Relaxed structures from a DFT study of the Σ29 (423)[11-2] symmetric tilt grain boundary in fluorite NiSi2

They can include metastable forms and reference structures, such as a clean host or a free molecule. Learned potentials proposed many of the starting structures, and made any amorphous part.

One form of the boundary (48 Ni and 96 Si atoms), relaxed in r2SCAN:
144
Lattice="6.5966 0 0 2.1989 11.8412 0 0 0 24.6337" pbc="T T T"
Ni 5.229 9.744 0.054
Si 3.012 5.846 0.371
Si 4.163 11.795 0.419
Ni 1.954 7.894 0.555
Si 6.321 4.071 0.834
Si 7.438 9.941 0.785
Ni 5.226 6.128 1.036
Si 4.145 8.154 1.345
Si 3.015 2.187 1.389
Ni 1.878 4.225 1.693
Si 6.4 0.389 1.863
Si 7.417 6.293 1.863
Ni 5.223 2.405 1.98
Si 4.125 4.479 2.249
Si 5.262 10.386 2.29
Ni 1.972 0.567 2.73
Si 1.96 8.568 2.823
Ni 7.447 10.58 2.938
Si 0.79 2.595 2.967
Si 5.269 6.778 3.319
Si 4.285 0.805 3.38
Ni 4.14 8.842 3.55
Ni 7.423 6.936 4.044
Si 2.906 10.791 3.966
Si 5.218 3.134 4.125
Si 1.857 4.849 4.169
Si 6.43 8.99 4.285
Ni 4.169 5.103 4.384
Si 3.08 7.104 4.609
Si 2.69 0.395 5.073
Si 0.494 2.075 5.392
Si 4.697 9.933 5.608
Ni 4.791 1.603 5.773
Si 3.497 3.668 5.984
Si 6.784 5.948 6.075
Si 8.176 11.478 6.062
Ni 1.259 3.963 6.392
Ni 2.358 1.759 6.739
Si 3.457 7.58 6.825
Ni 4.61 5.508 6.97
Si 6.904 9.521 6.979
Si 5.754 3.515 7.155
Ni 7.868 7.513 7.566
Si 3.555 11.485 7.601
Si 2.353 5.472 7.678
Ni 4.614 9.338 7.807
Si 4.554 1.297 8.08
Si 5.7 7.222 8.103
Ni 7.959 11.152 8.456
Si 1.386 3.098 8.567
Si 2.427 9.128 8.677
Ni 2.433 1.056 9.071
Si 5.77 10.887 9.135
Si 4.661 4.972 9.179
Ni 5.761 2.929 9.384
Si 0.228 0.901 9.689
Si 1.333 6.815 9.695
Ni 2.443 4.757 9.894
Si 3.564 2.724 10.136
Si 4.652 8.681 10.104
Ni 5.737 6.641 10.437
Si 6.844 4.561 10.616
Si 7.955 10.48 10.649
Ni 2.472 8.431 10.918
Si 3.542 6.381 11.142
Si 2.433 0.441 11.206
Ni 5.777 10.261 11.425
Si 5.75 2.304 11.622
Si 6.874 8.23 11.711
Ni 0.213 0.249 11.939
Si 2.446 4.122 12.127
Si 3.563 10.076 12.133
Ni 3.567 2.097 12.371
Si 4.633 0.047 12.736
Si 5.784 5.995 12.687
Ni 6.842 3.948 12.872
Si 1.358 1.9 13.102
Si 2.474 7.77 13.151
Ni 3.57 5.714 13.353
Si 4.651 3.687 13.662
Si 5.781 9.654 13.706
Ni 6.917 7.616 14.01
Si 1.378 5.548 14.179
Si 2.396 11.452 14.18
Ni 3.572 9.436 14.297
Si 3.533 1.455 14.607
Si 4.671 7.363 14.566
Ni 6.823 11.274 15.047
Si 6.836 3.273 15.14
Ni 1.348 1.262 15.255
Si 8.005 9.246 15.284
Si 3.526 5.063 15.636
Si 4.511 11.036 15.697
Ni 4.656 3 15.867
Si 5.889 1.05 16.283
Ni 1.372 4.905 16.361
Si 3.577 8.708 16.442
Si 6.939 6.992 16.486
Si 2.365 2.852 16.602
Ni 4.626 6.738 16.701
Si 5.716 4.738 16.926
Si 6.106 11.446 17.39
Si 8.301 9.767 17.709
Si 4.098 1.908 17.925
Ni 4.004 10.238 18.09
Si 5.298 8.173 18.301
Si 0.62 0.363 18.379
Si 2.011 5.893 18.392
Ni 7.536 7.879 18.709
Si 5.339 4.261 19.142
Ni 6.438 10.082 19.055
Si 1.892 2.321 19.296
Ni 4.185 6.333 19.287
Si 3.041 8.326 19.472
Si 5.241 0.356 19.918
Ni 0.927 4.328 19.883
Si 6.443 6.37 19.995
Ni 4.182 2.503 20.124
Si 3.096 4.619 20.42
Si 4.242 10.544 20.397
Ni 0.836 0.689 20.773
Si 7.41 8.743 20.884
Si 6.368 2.714 20.994
Ni 6.363 10.785 21.387
Si 3.025 0.954 21.452
Si 4.135 6.869 21.496
Ni 3.035 8.913 21.701
Si 7.463 5.027 22.012
Si 8.567 10.94 22.005
Ni 6.352 7.084 22.211
Si 4.143 3.16 22.421
Si 5.231 9.118 22.452
Ni 3.059 5.2 22.754
Si 1.952 7.28 22.933
Si 0.84 1.361 22.966
Ni 6.323 3.41 23.235
Si 5.253 5.461 23.459
Si 6.363 11.4 23.523
Ni 3.018 1.581 23.742
Si 3.045 9.537 23.939
Si 1.921 3.611 24.028
Ni 8.582 11.592 24.256
Si 6.349 7.719 24.444
Si 5.233 1.766 24.45

One form of the boundary (52 Ni and 104 Si atoms), relaxed in r2SCAN:
156
Lattice="6.5966 0 0 2.1989 11.8412 0 0 0 26.8104" pbc="T T T"
Si 6.339 5.953 0.117
Si 7.436 11.837 0.115
Ni 5.244 8.004 0.38
Si 3.029 4.128 0.599
Si 4.14 10.047 0.706
Ni 1.922 6.175 0.873
Si 6.329 2.258 1.129
Si 7.427 8.217 1.162
Ni 5.24 4.318 1.294
Si 4.147 6.335 1.582
Si 3.008 0.424 1.662
Ni 1.937 2.478 1.748
Si 7.428 4.484 2.135
Si 8.524 10.423 2.171
Ni 5.232 0.589 2.293
Si 4.12 2.673 2.497
Si 5.229 8.632 2.642
Ni 4.131 10.684 2.968
Si 0.845 0.929 3.233
Si 1.882 6.719 3.166
Ni 7.392 8.792 3.415
Si 5.233 4.909 3.584
Ni 4.108 6.954 3.764
Si 6.3 10.868 3.865
Si 3.01 8.938 4.012
Si 5.156 1.254 4.433
Ni 7.385 5.022 4.383
Si 1.757 2.872 4.566
Si 6.352 7.105 4.647
Ni 4.106 3.248 4.652
Si 3.044 5.249 4.889
Si 0.303 0.197 5.689
Si 7.751 9.561 5.779
Ni 3.501 10.01 5.872
Si 4.532 7.96 5.964
Ni 6.794 11.686 6.208
Si 3.497 1.902 6.277
Si 6.826 3.948 6.438
Ni 1.311 1.86 6.888
Si 4.645 11.581 7.048
Si 3.494 5.679 7.113
Ni 4.637 3.606 7.32
Si 6.925 7.679 7.328
Si 5.736 1.575 7.564
Ni 1.309 5.566 7.867
Si 3.5 9.418 8.049
Si 2.385 3.522 8.054
Ni 4.647 7.353 8.181
Si 5.737 5.299 8.459
Si 6.878 11.179 8.484
Ni 7.962 9.19 8.916
Si 2.429 7.179 9.01
Si 1.346 1.215 9.071
Ni 4.663 11.031 9.323
Si 5.751 8.961 9.446
Si 4.65 3.062 9.54
Ni 5.747 1.019 9.819
Si 1.33 4.91 10.034
Si 2.458 10.824 10.043
Ni 2.445 2.86 10.305
Si 4.649 6.743 10.445
Si 3.558 0.814 10.533
Ni 5.733 4.704 10.778
Si 6.837 2.663 11.04
Si 7.958 8.556 11.062
Ni 2.475 6.51 11.278
Si 3.554 4.482 11.543
Si 4.664 10.402 11.54
Ni 5.739 8.345 11.74
Si 5.753 0.392 12.045
Si 6.86 6.315 12.017
Ni 2.469 10.206 12.291
Si 2.445 2.226 12.541
Si 3.551 8.161 12.498
Ni 3.56 0.21 12.789
Si 5.739 4.069 13.029
Si 6.849 9.999 12.983
Ni 6.83 2.037 13.286
Si 1.36 0.005 13.52
Si 2.456 5.888 13.523
Ni 3.551 3.837 13.785
Si 5.766 7.713 14.004
Si 4.656 1.795 14.111
Ni 6.873 5.667 14.279
Si 2.466 9.584 14.534
Si 1.369 3.624 14.567
Ni 3.555 7.523 14.699
Si 4.649 5.506 14.987
Si 5.787 11.417 15.068
Ni 6.859 9.363 15.153
Si 1.368 7.357 15.541
Si 0.272 1.418 15.577
Ni 3.563 11.252 15.698
Si 4.675 9.168 15.902
Si 3.566 3.209 16.047
Ni 4.665 1.157 16.373
Si 6.914 5.123 16.571
Si 7.951 10.913 16.638
Ni 1.403 3.049 16.82
Si 3.562 6.933 16.989
Ni 4.688 4.887 17.169
Si 2.496 0.973 17.271
Si 5.785 2.903 17.417
Ni 1.41 6.819 17.788
Si 3.64 10.587 17.838
Si 7.038 8.969 17.972
Si 2.443 4.736 18.052
Ni 4.69 8.593 18.057
Si 5.751 6.592 18.294
Si 8.493 11.644 19.094
Si 1.045 2.28 19.185
Ni 5.294 1.831 19.277
Si 4.264 3.881 19.369
Ni 2.001 0.155 19.613
Si 5.298 9.939 19.683
Si 1.97 7.893 19.843
Ni 7.484 9.982 20.293
Si 4.151 0.26 20.453
Si 5.301 6.163 20.519
Si 1.871 4.162 20.734
Ni 4.159 8.235 20.725
Si 3.06 10.266 20.969
Ni 7.487 6.275 21.272
Si 5.295 2.423 21.454
Si 6.411 8.319 21.459
Ni 4.148 4.488 21.586
Si 1.918 0.662 21.889
Si 3.059 6.542 21.864
Ni 0.834 2.651 22.321
Si 6.366 4.662 22.415
Si 7.449 10.626 22.476
Ni 4.133 0.81 22.728
Si 3.044 2.881 22.851
Si 4.145 8.779 22.945
Ni 3.049 10.822 23.224
Si 6.337 1.017 23.449
Si 7.465 6.931 23.439
Ni 6.351 8.981 23.71
Si 4.147 5.098 23.85
Si 5.238 11.028 23.938
Ni 3.063 7.137 24.183
Si 1.959 9.178 24.445
Si 0.837 3.285 24.468
Ni 6.321 5.331 24.683
Si 4.131 1.439 24.945
Si 5.241 7.36 24.948
Ni 3.057 3.496 25.146
Si 1.935 5.527 25.422
Si 3.043 11.45 25.45
Ni 6.326 1.636 25.697
Si 5.245 3.68 25.903
Si 6.35 9.615 25.947
Ni 5.235 11.631 26.194
Si 1.947 1.842 26.388
Si 3.056 7.773 26.434
Ni 1.965 9.805 26.691

One form of the boundary (46 Ni and 92 Si atoms), relaxed in r2SCAN:
138
Lattice="6.5966 0 0 2.1989 11.8412 0 0 0 23.7102" pbc="T T T"
Si 4.568 6.854 0.223
Si 3.446 0.947 0.307
Ni 3.483 8.909 0.426
Si 1.332 5.047 0.628
Si 2.362 10.962 0.655
Ni 6.807 7.092 0.811
Si 5.702 9.101 1.133
Si 4.591 3.103 1.32
Ni 3.479 5.219 1.536
Si 1.233 1.32 1.702
Ni 6.832 3.392 1.702
Si 2.387 7.254 1.678
Si 5.737 5.408 2.016
Si 6.758 11.357 2.145
Ni 3.438 1.517 2.603
Si 2.336 3.569 2.696
Si 3.488 9.47 2.704
Ni 2.317 11.486 2.868
Si 6.859 7.666 3.102
Ni 5.705 9.696 3.334
Si 4.468 11.631 3.618
Si 6.674 3.848 3.859
Ni 2.426 7.769 3.908
Si 3.485 5.696 4.02
Si 7.978 9.803 4.107
Si 5.353 1.199 4.163
Ni 5.81 5.973 4.151
Si 4.689 7.969 4.431
Si 2.098 3.019 5.063
Ni 3.205 0.985 5.275
Si 6.339 10.756 5.461
Ni 6.445 2.603 5.754
Si 5.301 4.672 5.805
Si 0.945 0.565 5.938
Si 1.989 6.749 5.968
Ni 3.094 4.642 6.317
Si 4.238 2.561 6.522
Si 5.23 8.419 6.632
Ni 6.407 6.367 6.822
Si 2.059 10.338 6.839
Si 0.939 4.366 7.037
Si 3.089 0.345 7.508
Ni 3.067 8.307 7.453
Si 4.159 6.281 7.571
Ni 6.387 10.135 7.669
Si 6.446 2.106 8.008
Si 7.474 8.061 7.973
Ni 0.946 0.111 8.347
Si 3.11 4.005 8.545
Si 4.207 9.923 8.569
Ni 4.222 1.972 8.751
Si 6.409 5.809 9.034
Si 7.518 11.733 8.953
Ni 0.915 3.753 9.282
Si 2.041 1.733 9.538
Si 3.104 7.681 9.613
Ni 4.224 5.626 9.836
Si 5.321 3.567 10.028
Si 6.405 9.512 9.953
Ni 7.463 7.459 10.251
Si 1.989 5.422 10.487
Si 3.125 11.31 10.546
Ni 4.273 9.304 10.849
Si 4.217 1.33 10.991
Si 5.305 7.266 11.119
Ni 7.482 11.145 11.215
Si 2.011 9.124 11.449
Si 0.901 3.109 11.509
Ni 2.042 1.087 11.758
Si 4.228 4.987 12.078
Si 5.349 10.894 12.162
Ni 5.313 2.932 12.281
Si 6.433 0.879 12.51
Si 7.463 6.795 12.483
Ni 1.988 4.749 12.667
Si 3.093 2.74 12.988
Si 4.205 8.739 13.176
Ni 5.317 6.622 13.391
Si 6.408 4.587 13.533
Ni 1.964 8.449 13.557
Si 7.563 10.521 13.557
Si 3.059 6.433 13.871
Si 2.037 0.484 14
Ni 5.358 10.324 14.458
Si 5.308 2.371 14.559
Si 6.459 8.272 14.551
Ni 6.478 0.355 14.723
Si 1.936 4.176 14.957
Ni 3.09 2.145 15.189
Si 4.328 0.21 15.473
Si 2.121 7.993 15.714
Ni 6.37 4.072 15.763
Si 5.31 6.146 15.875
Si 0.818 2.038 15.962
Ni 2.986 5.868 16.006
Si 3.443 10.642 16.018
Si 4.107 3.872 16.286
Si 6.697 8.822 16.918
Ni 5.59 10.857 17.13
Si 2.456 1.086 17.316
Ni 2.351 9.238 17.609
Si 3.495 7.17 17.66
Si 6.806 5.092 17.823
Si 7.851 11.276 17.793
Ni 5.702 7.199 18.172
Si 4.557 9.28 18.377
Si 3.566 3.422 18.487
Si 6.736 1.504 18.695
Ni 2.389 5.475 18.677
Si 7.857 7.475 18.892
Ni 5.729 3.534 19.309
Si 4.637 5.56 19.426
Si 5.706 11.496 19.363
Ni 2.408 1.706 19.524
Si 1.322 3.781 19.828
Si 2.35 9.736 19.863
Ni 7.849 11.731 20.202
Si 4.588 1.918 20.424
Si 5.686 7.836 20.4
Ni 4.574 9.869 20.606
Si 1.277 0.108 20.808
Si 2.386 6.032 20.889
Ni 7.881 8.088 21.137
Si 6.755 10.108 21.394
Si 5.692 4.161 21.469
Ni 4.571 6.216 21.691
Si 2.39 2.329 21.808
Si 3.475 8.274 21.883
Ni 1.333 4.383 22.106
Si 6.806 6.42 22.342
Si 5.671 0.531 22.401
Ni 4.522 2.537 22.704
Si 4.578 10.511 22.847
Si 3.491 4.575 22.974
Ni 1.313 0.696 23.07
Si 6.785 2.717 23.304
Si 7.894 8.732 23.364
Ni 6.753 10.755 23.613

One form of the boundary (50 Ni and 100 Si atoms), relaxed in r2SCAN:
150
Lattice="6.5966 0 0 2.1989 11.8412 0 0 0 25.7072" pbc="T T T"
Si 6.623 6.003 0.049
Si 5.518 0.035 0.116
Ni 5.501 8.021 0.367
Si 3.276 4.157 0.613
Si 4.38 10.046 0.714
Ni 2.173 6.198 0.895
Si 6.6 2.303 1.039
Ni 5.53 4.361 1.215
Si 7.67 8.24 1.259
Si 4.386 6.386 1.608
Si 3.297 0.458 1.662
Ni 2.149 2.524 1.85
Si 1.089 4.596 2.141
Si 2.168 10.437 2.234
Ni 5.521 0.701 2.287
Si 4.402 2.734 2.438
Si 5.4 8.654 2.695
Ni 4.365 10.737 2.92
Si 1.107 0.898 3.19
Si 2.195 6.865 3.196
Si 5.557 4.966 3.484
Ni 7.581 8.875 3.477
Si 6.565 10.976 3.711
Ni 4.388 6.84 3.814
Si 2.126 3.13 4.088
Ni 1.085 5.167 4.382
Si 5.682 1.392 4.519
Ni 4.418 3.382 4.518
Si 6.576 7.199 4.607
Si 3.578 10.073 5
Si 3.242 5.301 5.294
Si 4.347 7.917 5.723
Si 7.874 9.804 5.703
Si 3.338 1.917 5.814
Si 6.42 3.804 5.798
Ni 6.704 11.804 5.863
Ni 1.045 1.847 6.059
Si 4.451 11.643 6.507
Ni 4.346 3.678 6.91
Ni 7.609 5.479 7.041
Si 6.528 7.551 6.98
Si 5.547 1.641 7.109
Si 2.122 3.487 7.475
Si 3.29 9.402 7.587
Ni 4.411 7.445 7.905
Si 5.437 5.353 7.961
Si 6.603 11.233 8.034
Ni 7.677 9.184 8.101
Si 2.19 7.058 8.334
Si 1.083 1.242 8.409
Ni 4.381 11.08 8.779
Si 5.525 9.049 9.022
Si 4.363 3.091 9.055
Ni 5.498 1.035 9.328
Si 1.035 4.906 9.32
Si 2.167 10.816 9.454
Ni 2.133 2.852 9.729
Si 3.288 0.837 10.018
Si 4.378 6.699 10.007
Ni 5.502 4.69 10.283
Si 7.698 8.525 10.37
Si 6.584 2.655 10.561
Ni 2.142 6.477 10.643
Si 3.275 4.464 10.975
Si 4.402 10.404 10.994
Ni 5.52 8.361 11.247
Si 5.503 0.399 11.535
Si 6.597 6.296 11.506
Ni 2.181 10.166 11.653
Si 3.269 8.118 11.882
Si 2.178 2.217 11.988
Ni 3.298 0.181 12.259
Si 5.511 4.034 12.516
Si 6.613 9.982 12.486
Ni 6.609 2.01 12.806
Si 2.172 5.839 12.902
Si 3.278 11.806 12.97
Ni 3.295 3.821 13.221
Si 5.519 7.684 13.467
Si 4.416 1.795 13.568
Ni 6.622 5.643 13.749
Si 2.196 9.539 13.893
Si 1.126 3.601 14.112
Ni 3.265 7.48 14.068
Si 4.409 5.456 14.461
Si 5.499 11.383 14.516
Ni 6.647 9.317 14.704
Si 7.707 7.245 14.994
Si 6.627 1.405 15.088
Ni 3.274 11.14 15.14
Si 4.393 9.107 15.291
Si 3.395 3.187 15.549
Ni 4.431 1.105 15.774
Si 6.601 4.977 16.05
Si 7.689 10.943 16.043
Ni 1.215 2.966 16.331
Si 3.238 6.875 16.338
Si 2.231 0.865 16.564
Ni 4.408 5.001 16.668
Si 6.67 8.711 16.941
Ni 7.711 6.674 17.236
Ni 4.377 8.459 17.372
Si 3.114 10.45 17.373
Si 2.219 4.642 17.46
Si 5.218 1.768 17.854
Si 5.554 6.54 18.148
Si 0.921 2.038 18.556
Si 4.449 3.924 18.577
Ni 2.091 0.037 18.717
Si 2.375 8.038 18.651
Si 5.457 9.925 18.668
Ni 7.751 9.994 18.913
Si 4.345 0.198 19.361
Si 2.268 4.29 19.833
Ni 4.449 8.163 19.764
Ni 1.186 6.363 19.894
Si 3.248 10.201 19.962
Si 6.674 8.355 20.328
Si 5.505 2.439 20.441
Ni 4.384 4.396 20.758
Si 3.358 6.488 20.815
Si 2.192 0.609 20.888
Ni 1.119 2.657 20.954
Si 6.606 4.783 21.188
Si 7.713 10.6 21.263
Ni 4.415 0.761 21.632
Si 3.271 2.793 21.876
Si 4.432 8.75 21.909
Si 7.761 6.935 22.173
Ni 3.298 10.806 22.181
Si 6.628 1.025 22.308
Ni 6.663 8.99 22.583
Si 4.418 5.142 22.861
Si 5.507 11.004 22.872
Ni 3.294 7.152 23.136
Si 1.097 3.316 23.224
Si 2.211 9.186 23.415
Ni 6.653 5.365 23.497
Si 4.394 1.438 23.847
Si 5.521 7.377 23.828
Ni 3.275 3.48 24.101
Si 2.198 5.545 24.36
Si 3.293 11.442 24.389
Ni 6.614 1.675 24.507
Si 5.526 3.724 24.736
Si 6.617 9.624 24.842
Ni 5.497 11.661 25.112
Si 2.182 1.859 25.339
Si 3.284 7.808 25.369
Ni 2.187 9.832 25.66

The cleaved cell (52 Ni and 104 Si atoms), relaxed in r2SCAN:
156
Lattice="6.5966 0 0 2.1989 11.8412 0 0 0 39.8104" pbc="T T F"
Si 0.305 0.19 6.926
Ni 3.523 9.987 7.193
Si 4.6 7.948 7.336
Si 3.596 2.047 7.358
Ni 4.722 0.046 7.622
Si 6.872 3.951 7.805
Si 7.943 9.793 7.801
Ni 1.377 1.924 8.041
Si 4.706 11.668 8.147
Si 3.616 5.892 8.22
Ni 4.664 3.778 8.514
Si 6.839 7.683 8.541
Si 5.778 1.744 8.702
Ni 1.372 5.654 8.972
Si 2.46 3.6 9.169
Si 3.568 9.405 9.297
Si 5.781 5.396 9.709
Ni 4.711 7.439 9.687
Si 6.889 11.251 9.747
Ni 7.978 9.238 10.11
Si 1.405 1.277 10.196
Si 2.479 7.199 10.242
Ni 4.687 11.075 10.529
Si 4.692 3.137 10.699
Si 5.815 9.04 10.815
Ni 5.8 1.087 10.978
Si 1.386 4.965 11.172
Si 2.493 10.883 11.253
Ni 2.488 2.912 11.471
Si 3.604 0.877 11.722
Si 4.706 6.776 11.817
Ni 5.803 4.734 12
Si 6.897 2.7 12.234
Si 7.988 8.591 12.276
Ni 2.484 6.542 12.503
Si 3.595 4.519 12.724
Si 4.708 10.439 12.755
Ni 5.815 8.408 13.111
Si 5.809 0.444 13.205
Si 6.9 6.343 13.267
Ni 2.496 10.24 13.499
Si 2.493 2.259 13.703
Si 3.584 8.195 13.72
Ni 3.631 0.239 13.979
Si 5.798 4.09 14.228
Si 6.923 10.048 14.315
Ni 6.891 2.058 14.488
Si 1.423 0.041 14.696
Si 2.488 5.903 14.725
Ni 3.594 3.864 14.955
Si 4.708 1.835 15.292
Si 5.839 7.747 15.317
Ni 6.912 5.686 15.521
Si 2.513 9.594 15.732
Si 1.416 3.644 15.762
Ni 3.591 7.536 15.908
Si 4.68 5.514 16.181
Si 5.841 11.453 16.261
Ni 6.959 9.392 16.6
Si 0.319 1.424 16.752
Si 1.424 7.339 16.775
Ni 3.635 11.26 16.859
Si 4.703 9.181 17.107
Si 3.592 3.218 17.215
Ni 4.706 1.193 17.553
Si 6.928 5.087 17.779
Si 8.064 11.03 17.815
Ni 1.436 3.027 18.007
Si 3.558 6.89 18.182
Ni 4.7 4.876 18.355
Si 2.539 0.978 18.464
Si 5.817 2.913 18.608
Ni 1.413 6.754 19.004
Si 3.673 10.573 18.992
Si 6.975 8.864 19.079
Si 2.463 4.697 19.231
Ni 4.652 8.554 19.234
Si 5.743 6.567 19.49
Si 8.427 11.602 20.199
Ni 5.253 1.797 20.424
Si 1.021 2.255 20.371
Si 4.236 3.837 20.552
Ni 1.923 0.116 20.772
Si 5.238 9.901 20.857
Si 1.935 7.845 21.02
Ni 7.436 9.923 21.378
Si 4.098 0.216 21.567
Si 5.252 6.117 21.699
Si 1.839 4.117 21.92
Ni 4.114 8.189 21.886
Si 2.998 10.209 22.099
Ni 7.446 6.224 22.434
Si 5.251 2.382 22.605
Si 6.372 8.272 22.6
Ni 4.112 4.444 22.766
Si 1.856 0.614 23.043
Si 3.02 6.494 23.031
Ni 0.788 2.602 23.477
Si 6.327 4.615 23.59
Si 7.395 10.571 23.59
Ni 4.079 0.745 23.833
Si 3.003 2.821 24.003
Si 4.091 8.731 24.104
Ni 2.983 10.762 24.351
Si 6.278 0.956 24.573
Si 7.419 6.884 24.606
Ni 6.302 8.931 24.839
Si 4.107 5.056 25.022
Si 5.18 10.974 25.057
Ni 3.019 7.087 25.338
Si 0.798 3.257 25.618
Si 1.905 9.126 25.584
Ni 6.276 5.292 25.861
Si 4.086 1.392 26.055
Si 5.196 7.323 26.115
Ni 3.02 3.442 26.284
Si 1.904 5.471 26.58
Si 2.983 11.407 26.574
Ni 6.274 1.6 26.795
Si 5.194 3.637 27.088
Si 6.29 9.573 27.08
Ni 5.183 11.592 27.294
Si 1.889 1.795 27.52
Si 3.009 7.739 27.588
Ni 1.901 9.762 27.81
Si 7.384 11.804 28.028
Si 6.281 5.928 28.107
Ni 5.19 7.975 28.353
Si 3.006 4.078 28.546
Si 4.081 10.018 28.634
Ni 1.896 6.115 28.809
Si 6.296 2.24 29.044
Si 7.39 8.173 29.115
Ni 5.182 4.282 29.315
Si 2.974 0.397 29.568
Si 4.1 6.323 29.607
Ni 1.885 2.442 29.686
Si 7.388 4.45 30.063
Si 8.469 10.435 30.106
Ni 5.194 0.625 30.161
Si 4.063 2.601 30.525
Si 5.156 8.65 30.647
Ni 4.06 10.698 30.836
Si 1.875 6.778 31.101
Si 0.732 0.885 31.274
Ni 7.359 8.812 31.301
Si 6.296 10.921 31.615
Si 5.204 4.865 31.683
Ni 4.07 6.966 31.76
Si 1.847 2.986 32.005
Si 2.971 8.991 31.999
Ni 7.423 5.083 32.189
Si 6.287 7.08 32.45
Si 5.081 1.134 32.503
Ni 4.015 3.183 32.631
Si 3.003 5.234 32.885
